Relaxed structures from a DFT study of these cases:
- Si vacancy in CaSi (Cmcm)
- Ca vacancy in CaSi (Cmcm)
- interstitial Ca in CaSi (Cmcm)
- interstitial Si in CaSi (Cmcm)
- Ca on Si's site in CaSi (Cmcm)
- off-center Si on Ca's site in CaSi (Cmcm)

They can include metastable forms and reference structures, such as a clean host or a free molecule. Learned potentials proposed many of the starting structures, and made any amorphous part.

A periodic cell (Ca96Si95), relaxed in r2SCAN:
191
Lattice="18.1687 0 0 -9.0843 10.7048 -11.6969 -9.0843 10.7048 11.6969" pbc="T T T"
Si -6.82 11.433 -10.713
Si -2.271 11.44 -10.727
Si 2.278 11.433 -10.713
Si 6.813 11.424 -10.638
Si -6.815 9.966 -8.763
Si -2.271 9.973 -8.775
Si 2.273 9.966 -8.763
Ca -4.543 12.185 -8.772
Ca 0.001 12.185 -8.772
Si 6.813 9.986 -8.703
Ca -9.087 12.186 -8.743
Ca 4.545 12.186 -8.743
Ca -4.54 9.22 -6.822
Ca -0.003 9.22 -6.822
Ca 4.54 9.216 -6.802
Ca 9.087 9.216 -6.802
Si -6.81 11.438 -6.816
Si -2.271 11.443 -6.824
Si 2.268 11.438 -6.816
Si 6.813 11.437 -6.776
Ca -11.355 14.58 -6.81
Ca -6.811 14.578 -6.819
Ca -2.271 14.58 -6.824
Ca 2.269 14.578 -6.819
Si -0.013 4.597 -4.877
Si 4.535 4.607 -4.871
Si 9.092 4.607 -4.871
Si 13.64 4.597 -4.877
Ca -2.271 6.842 -4.885
Ca 2.263 6.825 -4.871
Ca 6.813 6.826 -4.867
Ca 11.364 6.825 -4.871
Si -6.807 9.966 -4.869
Si -2.271 9.973 -4.873
Si 2.264 9.966 -4.869
Si 6.813 9.968 -4.852
Ca -9.079 12.191 -4.861
Ca -4.539 12.192 -4.873
Ca -0.003 12.192 -4.873
Ca 4.536 12.191 -4.861
Si -9.08 15.327 -4.87
Si -4.537 15.335 -4.871
Si -0.005 15.335 -4.871
Si 4.538 15.327 -4.87
Ca 2.244 3.846 -2.924
Ca 11.383 3.846 -2.924
Ca -2.271 3.935 -2.924
Ca 6.813 3.862 -2.924
Si -4.532 6.073 -2.924
Si -0.01 6.073 -2.924
Si 4.534 6.077 -2.924
Si 9.092 6.077 -2.924
Ca -4.538 9.22 -2.924
Ca -0.004 9.22 -2.924
Ca 4.536 9.216 -2.924
Ca 9.09 9.216 -2.924
Si -6.806 11.441 -2.924
Si -2.271 11.444 -2.924
Si 2.264 11.441 -2.924
Si 6.813 11.438 -2.924
Ca -11.355 14.58 -2.924
Ca -6.806 14.584 -2.924
Ca -2.271 14.592 -2.924
Ca 2.264 14.584 -2.924
Si -13.633 16.799 -2.924
Si -9.078 16.799 -2.924
Si -4.533 16.813 -2.924
Si -0.009 16.813 -2.924
Ca 4.524 1.477 -0.978
Ca 9.103 1.477 -0.978
Si -0.013 4.597 -0.972
Si 4.535 4.607 -0.978
Si 9.092 4.607 -0.978
Si 13.64 4.597 -0.972
Ca -2.271 6.842 -0.964
Ca 2.263 6.825 -0.977
Ca 6.813 6.826 -0.981
Ca 11.364 6.825 -0.977
Si -6.807 9.966 -0.979
Si -2.271 9.973 -0.975
Si 2.264 9.966 -0.979
Si 6.813 9.968 -0.996
Ca -9.079 12.191 -0.988
Ca -4.539 12.192 -0.976
Ca -0.003 12.192 -0.976
Ca 4.536 12.191 -0.988
Si -9.08 15.327 -0.978
Si -4.537 15.335 -0.977
Si -0.005 15.335 -0.977
Si 4.538 15.327 -0.978
Ca -11.355 17.543 -0.977
Ca -6.802 17.551 -0.977
Ca 2.26 17.551 -0.977
Ca -0.017 1.47 -0.904
Ca 13.644 1.47 -0.904
Ca -2.271 17.572 -0.949
Si 6.813 11.437 0.928
Ca -2.271 3.865 0.998
Ca 2.265 3.866 0.981
Ca 6.813 3.864 0.97
Ca 11.361 3.866 0.981
Si -4.536 6.083 0.978
Si -0.006 6.083 0.978
Si 4.54 6.08 0.968
Si 9.087 6.08 0.968
Ca -4.54 9.22 0.974
Ca -0.003 9.22 0.974
Ca 4.54 9.216 0.954
Ca 9.087 9.216 0.954
Si -6.81 11.438 0.968
Si -2.271 11.443 0.975
Si 2.268 11.438 0.968
Ca -11.355 14.58 0.962
Ca -6.811 14.578 0.97
Ca -2.271 14.58 0.976
Ca 2.269 14.578 0.97
Si -13.63 16.798 0.971
Si -9.08 16.798 0.971
Si -4.541 16.788 0.984
Si -0.001 16.788 0.984
Ca -13.631 19.929 0.972
Ca -9.08 19.929 0.972
Ca -4.508 19.931 0.984
Ca -0.034 19.931 0.984
Si 0.001 4.619 2.933
Si 4.541 4.611 2.919
Si 9.085 4.611 2.919
Si 13.626 4.619 2.933
Ca -2.271 6.837 2.93
Ca 2.272 6.835 2.921
Ca 6.813 6.831 2.914
Ca 11.355 6.835 2.921
Si -6.815 9.966 2.915
Si -2.271 9.973 2.927
Si 2.273 9.966 2.915
Si 6.813 9.986 2.855
Ca -9.087 12.186 2.895
Ca -4.543 12.185 2.924
Ca 0.001 12.185 2.924
Ca 4.545 12.186 2.895
Si -9.083 15.324 2.915
Si -4.543 15.316 2.929
Si 0.001 15.316 2.929
Si 4.541 15.324 2.915
Ca -11.355 17.542 2.918
Ca -6.813 17.54 2.927
Ca -2.271 17.536 2.934
Ca 2.27 17.54 2.927
Si 6.813 11.424 4.79
Ca -11.355 14.569 4.85
Si -4.546 6.093 4.878
Si 0.004 6.093 4.878
Si 4.544 6.083 4.864
Si 9.083 6.083 4.864
Ca -4.546 9.224 4.876
Ca 0.004 9.224 4.876
Ca 4.576 9.226 4.864
Ca 9.051 9.226 4.864
Si -6.82 11.433 4.864
Si -2.271 11.44 4.879
Si 2.278 11.433 4.864
Ca -6.819 14.571 4.868
Ca -2.271 14.569 4.879
Ca 2.277 14.571 4.868
Si -13.621 16.787 4.87
Si -9.09 16.787 4.87
Si -4.545 16.785 4.88
Si 0.003 16.785 4.88
Ca -2.271 6.838 6.826
Ca 2.283 6.846 6.825
Ca 11.344 6.846 6.825
Ca 6.813 6.867 6.798
Si -6.822 9.963 6.822
Si -2.271 9.97 6.825
Si 2.28 9.963 6.822
Si 6.813 10.048 6.759
Ca -9.101 12.174 6.752
Ca -4.561 12.181 6.827
Ca 0.018 12.181 6.827
Ca 4.559 12.174 6.752
Ca -4.553 9.224 8.773
Ca 0.011 9.224 8.773
Ca 4.639 9.274 8.773
Ca 8.988 9.274 8.773
Si -6.886 11.441 8.773
Si -2.271 11.441 8.773
Si 2.343 11.441 8.773
Si -6.822 9.963 10.723
Si -2.271 9.97 10.721
Si 2.28 9.963 10.723
Si 6.813 10.048 10.786

A periodic cell (Ca97Si95), relaxed in r2SCAN:
192
Lattice="18.1687 0 0 -9.0843 10.7048 -11.6969 -9.0843 10.7048 11.6969" pbc="T T T"
Si -6.78 11.423 -10.696
Si -2.271 11.44 -10.728
Si 2.238 11.423 -10.696
Si 6.813 11.436 -10.709
Si -6.809 9.96 -8.754
Si -2.271 9.978 -8.772
Si 2.266 9.96 -8.754
Ca -9.089 12.183 -8.756
Ca -4.535 12.186 -8.769
Ca -0.007 12.186 -8.769
Ca 4.547 12.183 -8.756
Si 6.813 9.993 -8.724
Ca -4.542 9.23 -6.822
Ca 0 9.23 -6.822
Ca 4.547 9.22 -6.812
Ca 9.079 9.22 -6.812
Si -6.814 11.441 -6.82
Si -2.271 11.447 -6.823
Si 2.272 11.441 -6.82
Si 6.813 11.441 -6.793
Ca -11.355 14.578 -6.828
Ca -6.82 14.571 -6.829
Ca -2.271 14.572 -6.827
Ca 2.277 14.571 -6.829
Si 4.541 4.613 -4.869
Si 9.085 4.613 -4.869
Si 0.011 4.66 -4.89
Si 13.615 4.66 -4.89
Ca 6.813 6.832 -4.873
Ca -2.271 6.893 -4.91
Ca 2.287 6.85 -4.879
Ca 11.34 6.85 -4.879
Si -6.816 9.975 -4.872
Si -2.271 9.987 -4.872
Si 2.274 9.975 -4.872
Si 6.813 9.973 -4.863
Ca -9.085 12.192 -4.866
Ca -4.545 12.19 -4.873
Ca 0.003 12.19 -4.873
Ca 4.543 12.192 -4.866
Si -9.087 15.319 -4.875
Si -4.549 15.31 -4.876
Si 0.007 15.31 -4.876
Si 4.545 15.319 -4.875
Ca 2.239 3.859 -2.924
Ca 6.813 3.863 -2.924
Ca 11.388 3.859 -2.924
Ca -2.271 4.231 -2.924
Si -4.574 6.139 -2.924
Si 0.032 6.139 -2.924
Si 4.542 6.083 -2.924
Si 9.084 6.083 -2.924
Ca -4.546 9.24 -2.924
Ca 0.004 9.24 -2.924
Ca 4.544 9.224 -2.924
Ca 9.082 9.224 -2.924
Si -6.816 11.445 -2.924
Si 2.274 11.445 -2.924
Si 6.813 11.439 -2.924
Si -2.271 11.453 -2.924
Ca -11.355 14.574 -2.924
Ca -6.819 14.571 -2.924
Ca -2.271 14.574 -2.924
Ca 2.277 14.571 -2.924
Si -13.626 16.787 -2.924
Si -9.085 16.787 -2.924
Si -4.545 16.774 -2.924
Si 0.003 16.774 -2.924
Ca 4.527 1.473 -0.979
Ca 9.099 1.473 -0.979
Si 4.541 4.613 -0.979
Si 9.085 4.613 -0.979
Si 0.011 4.66 -0.959
Si 13.615 4.66 -0.959
Ca 6.813 6.832 -0.975
Ca 2.287 6.85 -0.97
Ca 11.34 6.85 -0.97
Si -6.816 9.975 -0.977
Si -2.271 9.987 -0.976
Si 2.274 9.975 -0.977
Si 6.813 9.973 -0.985
Ca -9.085 12.192 -0.983
Ca -4.545 12.19 -0.975
Ca 0.003 12.19 -0.975
Ca 4.543 12.192 -0.983
Si -9.087 15.319 -0.974
Si -4.549 15.31 -0.973
Si 0.007 15.31 -0.973
Si 4.545 15.319 -0.974
Ca -11.355 17.534 -0.973
Ca -6.816 17.53 -0.969
Ca 2.274 17.53 -0.969
Ca -2.271 6.893 -0.938
Ca -2.271 17.514 -0.948
Ca 0.128 1.534 -0.803
Ca 13.498 1.534 -0.803
Si -2.271 20.547 -0.831
Ca -2.271 3.861 0.933
Si 6.813 11.441 0.944
Ca 2.28 3.888 0.985
Ca 6.813 3.865 0.968
Ca 11.347 3.888 0.985
Si -4.549 6.124 0.991
Si 0.007 6.124 0.991
Si 4.547 6.081 0.974
Si 9.079 6.081 0.974
Ca -4.542 9.23 0.973
Ca 0 9.23 0.973
Ca 4.547 9.22 0.963
Ca 9.079 9.22 0.963
Si -6.814 11.441 0.971
Si -2.271 11.447 0.975
Si 2.272 11.441 0.971
Ca -11.355 14.578 0.98
Ca -6.82 14.571 0.98
Ca -2.271 14.572 0.978
Ca 2.277 14.571 0.98
Si -13.625 16.788 0.976
Si -9.085 16.788 0.976
Si -4.547 16.77 0.983
Si 0.005 16.77 0.983
Ca -13.617 19.921 0.98
Ca -9.094 19.921 0.98
Ca -4.53 19.911 0.999
Ca -0.012 19.911 0.999
Si -0.003 4.621 2.914
Si 4.542 4.605 2.917
Si 9.085 4.605 2.917
Si 13.629 4.621 2.914
Ca -2.271 6.837 2.925
Ca 2.271 6.836 2.927
Ca 6.813 6.835 2.932
Ca 11.355 6.836 2.927
Si -6.809 9.96 2.906
Si -2.271 9.978 2.924
Si 2.266 9.96 2.906
Si 6.813 9.993 2.875
Ca -9.089 12.183 2.908
Ca -4.535 12.186 2.921
Ca -0.007 12.186 2.921
Ca 4.547 12.183 2.908
Si -9.087 15.325 2.935
Si -4.543 15.31 2.931
Si 0.001 15.31 2.931
Si 4.545 15.325 2.935
Ca -11.355 17.542 2.924
Ca -6.813 17.541 2.922
Ca -2.271 17.539 2.917
Ca 2.271 17.541 2.922
Ca 4.554 9.206 4.85
Ca 9.072 9.206 4.85
Si -6.78 11.423 4.848
Si 2.238 11.423 4.848
Si -4.541 6.083 4.872
Si -0.001 6.083 4.872
Si 4.537 6.066 4.865
Si 9.09 6.066 4.865
Ca -4.532 9.216 4.869
Ca -0.01 9.216 4.869
Si -2.271 11.44 4.879
Si 6.813 11.436 4.86
Ca -11.355 14.566 4.916
Ca -6.804 14.593 4.864
Ca -2.271 14.57 4.88
Ca 2.262 14.593 4.864
Si -13.634 16.829 4.857
Si -9.077 16.829 4.857
Si -4.537 16.786 4.875
Si -0.005 16.786 4.875
Si 6.813 9.842 6.68
Ca -8.956 12.238 6.652
Ca 4.414 12.238 6.652
Ca -2.271 6.83 6.822
Ca 2.268 6.825 6.817
Ca 6.813 6.809 6.797
Ca 11.359 6.825 6.817
Si -6.788 9.95 6.815
Si -2.271 9.968 6.823
Si 2.245 9.95 6.815
Ca -4.557 12.178 6.827
Ca 0.015 12.178 6.827
Ca -4.539 9.21 8.773
Ca -0.003 9.21 8.773
Ca 4.53 9.162 8.773
Ca 9.096 9.162 8.773
Si -6.888 11.418 8.773
Si -2.271 11.437 8.773
Si 2.346 11.418 8.773
Ca 6.813 11.698 8.773
Si -6.788 9.95 10.73
Si -2.271 9.968 10.722
Si 2.245 9.95 10.73

A periodic cell (Ca95Si97), relaxed in r2SCAN:
192
Lattice="18.1687 0 0 -9.0843 10.7048 -11.6969 -9.0843 10.7048 11.6969" pbc="T T T"
Si 6.815 11.433 -10.753
Si -6.825 11.444 -10.739
Si -2.272 11.435 -10.722
Si 2.279 11.447 -10.73
Si -6.816 9.977 -8.783
Si -2.273 9.971 -8.775
Si 2.274 9.977 -8.777
Si 6.815 9.993 -8.784
Ca -9.086 12.202 -8.805
Ca -4.545 12.182 -8.775
Ca 0.001 12.183 -8.772
Ca 4.545 12.197 -8.788
Ca -4.537 9.212 -6.816
Ca -0.01 9.217 -6.808
Ca 4.548 9.234 -6.833
Ca 9.082 9.233 -6.835
Si -6.817 11.443 -6.831
Si -2.276 11.426 -6.817
Si 2.273 11.445 -6.826
Si 6.816 11.456 -6.831
Ca -11.354 14.584 -6.839
Ca -6.82 14.576 -6.832
Ca -2.271 14.566 -6.823
Ca 2.274 14.574 -6.828
Si 0.176 4.606 -4.884
Si 4.572 4.626 -4.875
Si 9.067 4.626 -4.877
Si 13.56 4.638 -4.876
Ca 6.814 6.844 -4.878
Ca 11.326 6.845 -4.873
Ca 2.318 6.854 -4.893
Si -2.275 9.944 -4.863
Si -6.819 9.976 -4.879
Si 2.278 9.979 -4.873
Si 6.816 9.983 -4.881
Ca -9.084 12.194 -4.879
Ca -4.544 12.176 -4.874
Ca -0.004 12.181 -4.874
Ca 4.545 12.195 -4.877
Si -9.087 15.325 -4.879
Si -4.547 15.313 -4.876
Si 0.002 15.314 -4.875
Si 4.545 15.325 -4.877
Ca -2.249 6.659 -4.74
Ca 2.286 3.861 -2.924
Ca 6.814 3.872 -2.924
Ca 11.326 3.888 -2.924
Si -1.306 4.107 -2.924
Si -4.632 6.079 -2.924
Si 0.16 6.136 -2.924
Si 4.569 6.091 -2.924
Si 9.055 6.088 -2.924
Ca -4.546 9.194 -2.924
Ca 0 9.231 -2.924
Ca 4.549 9.23 -2.924
Ca 9.079 9.231 -2.924
Si -6.816 11.439 -2.924
Si -2.276 11.426 -2.924
Si 2.275 11.449 -2.924
Si 6.815 11.448 -2.924
Ca -11.355 14.58 -2.924
Ca -6.819 14.572 -2.924
Ca -2.274 14.563 -2.924
Ca 2.274 14.574 -2.924
Si -13.625 16.794 -2.924
Si -9.086 16.792 -2.924
Si -4.547 16.779 -2.924
Si 0 16.781 -2.924
Ca -0.081 1.573 -1.094
Ca -2.249 6.659 -1.108
Ca 4.543 1.481 -0.977
Ca 9.083 1.483 -0.974
Ca 13.68 1.52 -1.029
Si 0.176 4.606 -0.964
Si 4.572 4.626 -0.974
Si 9.067 4.626 -0.971
Si 13.56 4.638 -0.973
Ca 6.814 6.844 -0.97
Ca 11.326 6.845 -0.976
Ca 2.318 6.854 -0.955
Si -2.275 9.944 -0.985
Si -6.819 9.976 -0.969
Si 2.278 9.979 -0.975
Si 6.816 9.983 -0.968
Ca -9.084 12.194 -0.97
Ca -4.544 12.176 -0.975
Ca -0.004 12.181 -0.975
Ca 4.545 12.195 -0.972
Si -9.087 15.325 -0.97
Si -4.547 15.313 -0.973
Si 0.002 15.314 -0.974
Si 4.545 15.325 -0.971
Ca -11.354 17.54 -0.969
Ca -6.817 17.536 -0.97
Ca -2.273 17.518 -0.97
Ca 2.27 17.537 -0.972
Ca -2.265 3.879 0.912
Ca 2.291 3.857 0.98
Ca 6.814 3.869 0.978
Ca 11.35 3.87 0.966
Si -4.554 6.097 0.96
Si -0.003 6.129 0.962
Si 4.557 6.089 0.983
Si 9.078 6.09 0.982
Ca -4.537 9.212 0.968
Ca -0.01 9.217 0.959
Ca 4.548 9.234 0.985
Ca 9.082 9.233 0.986
Si -6.817 11.443 0.983
Si -2.276 11.426 0.968
Si 2.273 11.445 0.978
Si 6.816 11.456 0.983
Ca -11.354 14.584 0.991
Ca -6.82 14.576 0.983
Ca -2.271 14.566 0.975
Ca 2.274 14.574 0.979
Si -13.625 16.792 0.982
Si -9.087 16.79 0.988
Si -4.547 16.785 0.976
Si 0.002 16.785 0.976
Ca -13.63 19.928 0.972
Ca -9.081 19.926 0.981
Ca -4.549 19.926 0.975
Ca 0.001 19.935 0.963
Si -0.007 4.626 2.898
Si 4.547 4.612 2.927
Si 9.084 4.613 2.925
Si 13.626 4.628 2.907
Ca -2.27 6.837 2.895
Ca 2.267 6.836 2.916
Ca 6.815 6.838 2.935
Ca 11.351 6.84 2.927
Si -6.816 9.977 2.935
Si -2.273 9.971 2.926
Si 2.274 9.977 2.928
Si 6.815 9.993 2.936
Ca -4.545 12.182 2.926
Ca 0.001 12.183 2.923
Ca 4.545 12.197 2.94
Si -4.538 15.317 2.922
Si 0 15.317 2.923
Si 4.542 15.333 2.941
Ca -6.818 17.541 2.933
Ca -2.269 17.543 2.914
Ca 2.267 17.545 2.921
Ca -9.086 12.202 2.956
Si -9.092 15.331 2.951
Ca -11.354 17.541 2.954
Si -4.541 6.087 4.867
Si -0.003 6.085 4.86
Si 4.538 6.08 4.872
Si 9.086 6.08 4.873
Ca -4.545 9.223 4.877
Ca 0.003 9.221 4.867
Ca 4.535 9.221 4.874
Ca 9.086 9.23 4.885
Si -6.825 11.444 4.89
Si -2.272 11.435 4.873
Si 2.279 11.447 4.881
Si 6.815 11.433 4.905
Ca -11.349 14.584 4.936
Ca -6.794 14.562 4.869
Ca -2.27 14.574 4.87
Ca 2.265 14.575 4.883
Si -13.638 16.802 4.888
Si -9.088 16.834 4.887
Si -4.527 16.793 4.865
Si -0.006 16.795 4.866
Ca -2.269 6.835 6.818
Ca 2.268 6.832 6.818
Ca 6.811 6.813 6.818
Ca 11.354 6.833 6.821
Si 6.807 9.887 6.796
Si -6.82 9.972 6.825
Si -2.27 9.965 6.823
Si 2.275 9.978 6.824
Ca -4.541 12.186 6.825
Ca -0.001 12.188 6.822
Ca 4.596 12.225 6.877
Ca -9.165 12.278 6.943
Ca -4.545 9.222 8.773
Ca 0.005 9.225 8.773
Ca 4.522 9.203 8.773
Ca 9.086 9.212 8.773
Si 6.787 11.266 8.773
Si -6.817 11.43 8.773
Si -2.269 11.434 8.773
Si 2.277 11.448 8.773
Si 6.807 9.887 10.75
Si -6.82 9.972 10.72
Si -2.27 9.965 10.722
Si 2.275 9.978 10.722
